Relaxed surfaces of SiCa2O4 (I4/mmm)

Miller indices refer to the conventional cell with roughly a = 3.6 Å, c = 11.7 Å. A slab's termination, or an adsorbate's site, needn't be the most stable one. Unless it was free, the lattice is the bulk crystal's, which may come from another functional.

A (001) slab (6 Ca, 12 O and 3 Si atoms), relaxed in r2SCAN:
21
Lattice="3.5666 0 0 0 3.5666 0 0 0 30.2729" pbc="T T F"
O 0 0 7.513
Ca 1.783 1.783 7.641
Si 0 0 9.305
O 1.783 0 9.319
O 0 1.783 9.319
Ca 1.783 1.783 11.024
O 0 0 11.123
O 1.783 1.783 13.33
Ca 0 0 13.434
O 1.783 0 15.136
O 0 1.783 15.136
Si 1.783 1.783 15.136
Ca 0 0 16.839
O 1.783 1.783 16.943
O 0 0 19.15
Ca 1.783 1.783 19.249
Si 0 0 20.968
O 1.783 0 20.954
O 0 1.783 20.954
Ca 1.783 1.783 22.632
O 0 0 22.76

A (110) slab (10 Ca, 20 O and 5 Si atoms), relaxed in r2SCAN:
35
Lattice="5.044 0 0 -2.522 5.819 0 0 0 27.63" pbc="T T F"
O 1.798 0 7.642
O -0.063 1.593 8.479
O 2.459 4.226 8.479
Si 0.472 0 8.592
Ca 2.718 1.727 8.701
Ca 0.196 4.092 8.701
O 3.586 0 10.023
O 1.105 0 10.125
Si 2.437 0 11.266
Ca -0.113 1.662 11.304
O 2.412 1.854 11.268
O -0.11 3.965 11.268
Ca 2.409 4.157 11.304
O 1.187 0 12.561
O 3.69 0 12.551
Si 4.959 0 13.815
Ca 2.425 1.704 13.815
O -0.095 1.799 13.815
O 2.427 4.02 13.815
Ca -0.097 4.115 13.815
O 1.187 0 15.069
O 3.69 0 15.079
Ca -0.113 1.662 16.326
Ca 2.409 4.157 16.326
Si 2.437 0 16.364
O 2.412 1.854 16.362
O -0.11 3.965 16.362
O 1.105 0 17.505
O 3.586 0 17.607
Ca 2.718 1.727 18.929
Ca 0.196 4.092 18.929
Si 0.472 0 19.038
O -0.063 1.593 19.151
O 2.459 4.226 19.151
O 1.798 0 19.988

A (114) slab (12 Ca, 24 O and 6 Si atoms), relaxed in r2SCAN:
42
Lattice="5.044 0 0 2.522 7.7008 0 0 0 26.4542" pbc="T T F"
O 5.118 0.568 7.276
Ca 4.993 2.796 7.65
O 2.711 2.865 8.014
Si 0.06 0 8.728
Ca 2.577 4.626 9.232
O 5.116 4.559 9.265
O 3.84 6.802 9.271
O 6.354 6.819 9.266
Ca 2.572 1.305 9.533
O 5.107 1.326 9.755
Si 5.104 5.98 10.275
O 2.571 3.015 11.116
Ca 5.098 3.13 11.179
O 3.834 5.237 11.321
O 6.374 5.248 11.324
O 5.1 7.412 11.441
Ca 2.581 7.281 11.554
Si 2.577 4.391 12.258
O 5.104 1.365 12.998
Ca 2.577 1.466 13.055
O 1.313 3.576 13.228
O 3.835 3.566 13.226
Ca 5.099 5.676 13.399
O 2.582 5.777 13.456
Si 5.099 2.751 14.196
Ca 2.581 7.562 14.9
O 5.1 7.431 15.013
O 1.312 1.905 15.134
O 3.852 1.894 15.13
Ca 2.576 4.012 15.275
O 5.093 4.127 15.338
Si 2.582 1.162 16.179
O 2.585 5.817 16.699
Ca 5.094 5.837 16.921
O 1.318 0.34 17.183
O 3.832 0.323 17.189
Ca 5.099 2.516 17.222
O 2.594 2.583 17.19
Si 2.582 7.142 17.726
O 5.233 4.277 18.441
Ca 2.471 4.346 18.804
O 2.596 6.574 19.179
